Relaxed structures: CaIr2SiGe

Biaxial strain was applied to CaIr2SiGe in the (100) plane. Positive strain is tensile. The atoms and the rest of the lattice relaxed, so that the only stress is the imposed one.

CaIr2SiGe (I4mm), relaxed in WC (GPAW):
{"group": "I4mm", "cell": {"a": 4.11, "c": 10.161}, "sites": [["Ca", "2a", 0, 0, 0.0006], ["Ge", "2a", 0, 0, 0.6202], ["Ir", "4b", 0, 0.5, 0.2557], ["Si", "2a", 0, 0, 0.3717]]}

CaIr2SiGe (I4mm), relaxed in MS1 (VASP):
{"group": "I4mm", "cell": {"a": 4.108, "c": 10.161}, "sites": [["Ca", "2a", 0, 0, 0.0001], ["Ge", "2a", 0, 0, 0.6228], ["Ir", "4b", 0, 0.5, 0.2549], ["Si", "2a", 0, 0, 0.3712]]}

CaIr2SiGe (I4mm), relaxed in LDA (SIESTA):
{"group": "I4mm", "cell": {"a": 4.075, "c": 10.082}, "sites": [["Ca", "2a", 0, 0, 0.0008], ["Ge", "2a", 0, 0, 0.6182], ["Ir", "4b", 0, 0.5, 0.2563], ["Si", "2a", 0, 0, 0.3724]]}

CaIr2SiGe (I4mm), -1% biaxial strain in the (100) plane, relaxed in r2SCAN (our DFT code):
{"group": "Imm2", "cell": {"a": 4.079, "b": 4.147, "c": 10.071}, "sites": [["Ca", "2b", 0, 0.5, 0.999], ["Ge", "2b", 0, 0.5, 0.3795], ["Ir", "2a", 0, 0, 0.2452], ["Ir", "2a", 0, 0, 0.7432], ["Si", "2b", 0, 0.5, 0.629]]}

CaIr2SiGe (I4mm), -1% biaxial strain in the (100) plane, relaxed in PBEsol (our DFT code):
{"group": "Imm2", "cell": {"a": 4.057, "b": 4.127, "c": 10.031}, "sites": [["Ca", "2b", 0, 0.5, 0.9991], ["Ge", "2b", 0, 0.5, 0.3806], ["Ir", "2a", 0, 0, 0.2454], ["Ir", "2a", 0, 0, 0.7431], ["Si", "2b", 0, 0.5, 0.6278]]}

CaIr2SiGe (I4mm), -1% biaxial strain in the (100) plane, relaxed in MS1 (VASP):
{"group": "Imm2", "cell": {"a": 4.067, "b": 4.134, "c": 10.059}, "sites": [["Ca", "2a", 0, 0, 0.9996], ["Ge", "2a", 0, 0, 0.3781], ["Ir", "2b", 0, 0.5, 0.2461], ["Ir", "2b", 0, 0.5, 0.7442], ["Si", "2a", 0, 0, 0.628]]}

CaIr2SiGe (I4mm), -1% biaxial strain in the (100) plane, relaxed in HSE06 (our DFT code):
{"group": "Imm2", "cell": {"a": 4.069, "b": 4.135, "c": 10.071}, "sites": [["Ca", "2b", 0, 0.5, 0.9994], ["Ge", "2b", 0, 0.5, 0.3788], ["Ir", "2a", 0, 0, 0.2452], ["Ir", "2a", 0, 0, 0.7432], ["Si", "2b", 0, 0.5, 0.6294]]}

CaIr2SiGe (I4mm), -1% biaxial strain in the (100) plane, relaxed in LDA (SIESTA):
{"group": "Imm2", "cell": {"a": 4.034, "b": 4.105, "c": 9.981}, "sites": [["Ca", "2a", 0, 0, 0.999], ["Ge", "2a", 0, 0, 0.3824], ["Ir", "2b", 0, 0.5, 0.2449], ["Ir", "2b", 0, 0.5, 0.7425], ["Si", "2a", 0, 0, 0.6272]]}

CaIr2SiGe (I4mm), +1% biaxial strain in the (100) plane, relaxed in r2SCAN (our DFT code):
{"group": "Imm2", "cell": {"a": 4.094, "b": 4.161, "c": 10.274}, "sites": [["Ca", "2a", 0, 0, 0.0005], ["Ge", "2a", 0, 0, 0.6222], ["Ir", "2b", 0, 0.5, 0.2569], ["Ir", "2b", 0, 0.5, 0.7549], ["Si", "2a", 0, 0, 0.3695]]}

CaIr2SiGe (I4mm), +1% biaxial strain in the (100) plane, relaxed in PBEsol (our DFT code):
{"group": "Imm2", "cell": {"a": 4.071, "b": 4.139, "c": 10.234}, "sites": [["Ca", "2a", 0, 0, 0.0004], ["Ge", "2a", 0, 0, 0.6208], ["Ir", "2b", 0, 0.5, 0.257], ["Ir", "2b", 0, 0.5, 0.7548], ["Si", "2a", 0, 0, 0.371]]}

CaIr2SiGe (I4mm), +1% biaxial strain in the (100) plane, relaxed in MS1 (VASP):
{"group": "Imm2", "cell": {"a": 4.083, "b": 4.149, "c": 10.262}, "sites": [["Ca", "2b", 0, 0.5, 0.0001], ["Ge", "2b", 0, 0.5, 0.6234], ["Ir", "2a", 0, 0, 0.256], ["Ir", "2a", 0, 0, 0.7541], ["Si", "2b", 0, 0.5, 0.3704]]}

CaIr2SiGe (I4mm), +1% biaxial strain in the (100) plane, relaxed in HSE06 (our DFT code):
{"group": "Imm2", "cell": {"a": 4.085, "b": 4.151, "c": 10.275}, "sites": [["Ca", "2a", 0, 0, 0.0001], ["Ge", "2a", 0, 0, 0.6229], ["Ir", "2b", 0, 0.5, 0.2569], ["Ir", "2b", 0, 0.5, 0.755], ["Si", "2a", 0, 0, 0.3691]]}

CaIr2SiGe (I4mm), +1% biaxial strain in the (100) plane, relaxed in LDA (SIESTA):
{"group": "Imm2", "cell": {"a": 4.045, "b": 4.116, "c": 10.183}, "sites": [["Ca", "2a", 0, 0, 0.0004], ["Ge", "2a", 0, 0, 0.6188], ["Ir", "2b", 0, 0.5, 0.2576], ["Ir", "2b", 0, 0.5, 0.7553], ["Si", "2a", 0, 0, 0.3719]]}

CaIr2SiGe (I4mm), +2% biaxial strain in the (100) plane, relaxed in r2SCAN (our DFT code):
{"group": "Imm2", "cell": {"a": 4.069, "b": 4.203, "c": 10.376}, "sites": [["Ca", "2b", 0, 0.5, 0.0002], ["Ge", "2b", 0, 0.5, 0.6232], ["Ir", "2a", 0, 0, 0.258], ["Ir", "2a", 0, 0, 0.7541], ["Si", "2b", 0, 0.5, 0.3686]]}

CaIr2SiGe (I4mm), +2% biaxial strain in the (100) plane, relaxed in PBEsol (our DFT code):
{"group": "Imm2", "cell": {"a": 4.044, "b": 4.18, "c": 10.335}, "sites": [["Ca", "2a", 0, 0, 0.0001], ["Ge", "2a", 0, 0, 0.6216], ["Ir", "2b", 0, 0.5, 0.2581], ["Ir", "2b", 0, 0.5, 0.7538], ["Si", "2a", 0, 0, 0.3703]]}

CaIr2SiGe (I4mm), +2% biaxial strain in the (100) plane, relaxed in WC (GPAW):
{"group": "Imm2", "cell": {"a": 4.054, "b": 4.192, "c": 10.365}, "sites": [["Ca", "2a", 0, 0, 0], ["Ge", "2a", 0, 0, 0.6218], ["Ir", "2b", 0, 0.5, 0.2581], ["Ir", "2b", 0, 0.5, 0.7537], ["Si", "2a", 0, 0, 0.3704]]}

CaIr2SiGe (I4mm), +2% biaxial strain in the (100) plane, relaxed in LAK (VASP):
{"group": "Imm2", "cell": {"a": 4.109, "b": 4.242, "c": 10.383}, "sites": [["Ca", "2a", 0, 0, 0.9998], ["Ge", "2a", 0, 0, 0.623], ["Ir", "2b", 0, 0.5, 0.2584], ["Ir", "2b", 0, 0.5, 0.7547], ["Si", "2a", 0, 0, 0.3682]]}

CaIr2SiGe (I4mm), +2% biaxial strain in the (100) plane, relaxed in MS1 (VASP):
{"group": "Imm2", "cell": {"a": 4.059, "b": 4.191, "c": 10.364}, "sites": [["Ca", "2a", 0, 0, 0.0001], ["Ge", "2a", 0, 0, 0.6242], ["Ir", "2b", 0, 0.5, 0.2569], ["Ir", "2b", 0, 0.5, 0.7533], ["Si", "2a", 0, 0, 0.3696]]}

CaIr2SiGe (I4mm), +2% biaxial strain in the (100) plane, relaxed in HSE06 (our DFT code):
{"group": "Imm2", "cell": {"a": 4.062, "b": 4.192, "c": 10.376}, "sites": [["Ca", "2b", 0, 0.5, 0.9998], ["Ge", "2b", 0, 0.5, 0.6238], ["Ir", "2a", 0, 0, 0.2579], ["Ir", "2a", 0, 0, 0.7542], ["Si", "2b", 0, 0.5, 0.3683]]}

CaIr2SiGe (I4mm), +2% biaxial strain in the (100) plane, relaxed in LDA (SIESTA):
{"group": "Imm2", "cell": {"a": 4.016, "b": 4.157, "c": 10.284}, "sites": [["Ca", "2b", 0, 0.5, 0.0001], ["Ge", "2b", 0, 0.5, 0.6195], ["Ir", "2a", 0, 0, 0.2588], ["Ir", "2a", 0, 0, 0.7542], ["Si", "2b", 0, 0.5, 0.3714]]}

CaIr2SiGe (I4mm), +2% biaxial strain in the (100) plane, other dimensions held, relaxed in r2SCAN (our DFT code):
{"group": "Imm2", "cell": {"a": 4.12, "b": 4.203, "c": 10.376}, "sites": [["Ca", "2b", 0, 0.5, 0.0002], ["Ge", "2b", 0, 0.5, 0.6239], ["Ir", "2a", 0, 0, 0.2572], ["Ir", "2a", 0, 0, 0.7549], ["Si", "2b", 0, 0.5, 0.3678]]}

CaIr2SiGe (I4mm), +2% biaxial strain in the (100) plane, other dimensions held, relaxed in PBEsol (our DFT code):
{"group": "Imm2", "cell": {"a": 4.098, "b": 4.18, "c": 10.335}, "sites": [["Ca", "2b", 0, 0.5, 0.0001], ["Ge", "2b", 0, 0.5, 0.6224], ["Ir", "2a", 0, 0, 0.2572], ["Ir", "2a", 0, 0, 0.7548], ["Si", "2b", 0, 0.5, 0.3694]]}

CaIr2SiGe (I4mm), +2% biaxial strain in the (100) plane, other dimensions held, relaxed in MS1 (VASP):
{"group": "Imm2", "cell": {"a": 4.108, "b": 4.191, "c": 10.364}, "sites": [["Ca", "2b", 0, 0.5, 0.0002], ["Ge", "2b", 0, 0.5, 0.6246], ["Ir", "2a", 0, 0, 0.2562], ["Ir", "2a", 0, 0, 0.7541], ["Si", "2b", 0, 0.5, 0.3688]]}

CaIr2SiGe (I4mm), +2% biaxial strain in the (100) plane, other dimensions held, relaxed in HSE06 (our DFT code):
{"group": "Imm2", "cell": {"a": 4.11, "b": 4.192, "c": 10.376}, "sites": [["Ca", "2b", 0, 0.5, 0.9998], ["Ge", "2b", 0, 0.5, 0.6245], ["Ir", "2a", 0, 0, 0.2572], ["Ir", "2a", 0, 0, 0.755], ["Si", "2b", 0, 0.5, 0.3675]]}

CaIr2SiGe (I4mm), +2% biaxial strain in the (100) plane, other dimensions held, relaxed in LDA (SIESTA):
{"group": "Imm2", "cell": {"a": 4.075, "b": 4.157, "c": 10.284}, "sites": [["Ca", "2a", 0, 0, 0.0001], ["Ge", "2a", 0, 0, 0.6203], ["Ir", "2b", 0, 0.5, 0.2578], ["Ir", "2b", 0, 0.5, 0.7553], ["Si", "2a", 0, 0, 0.3705]]}
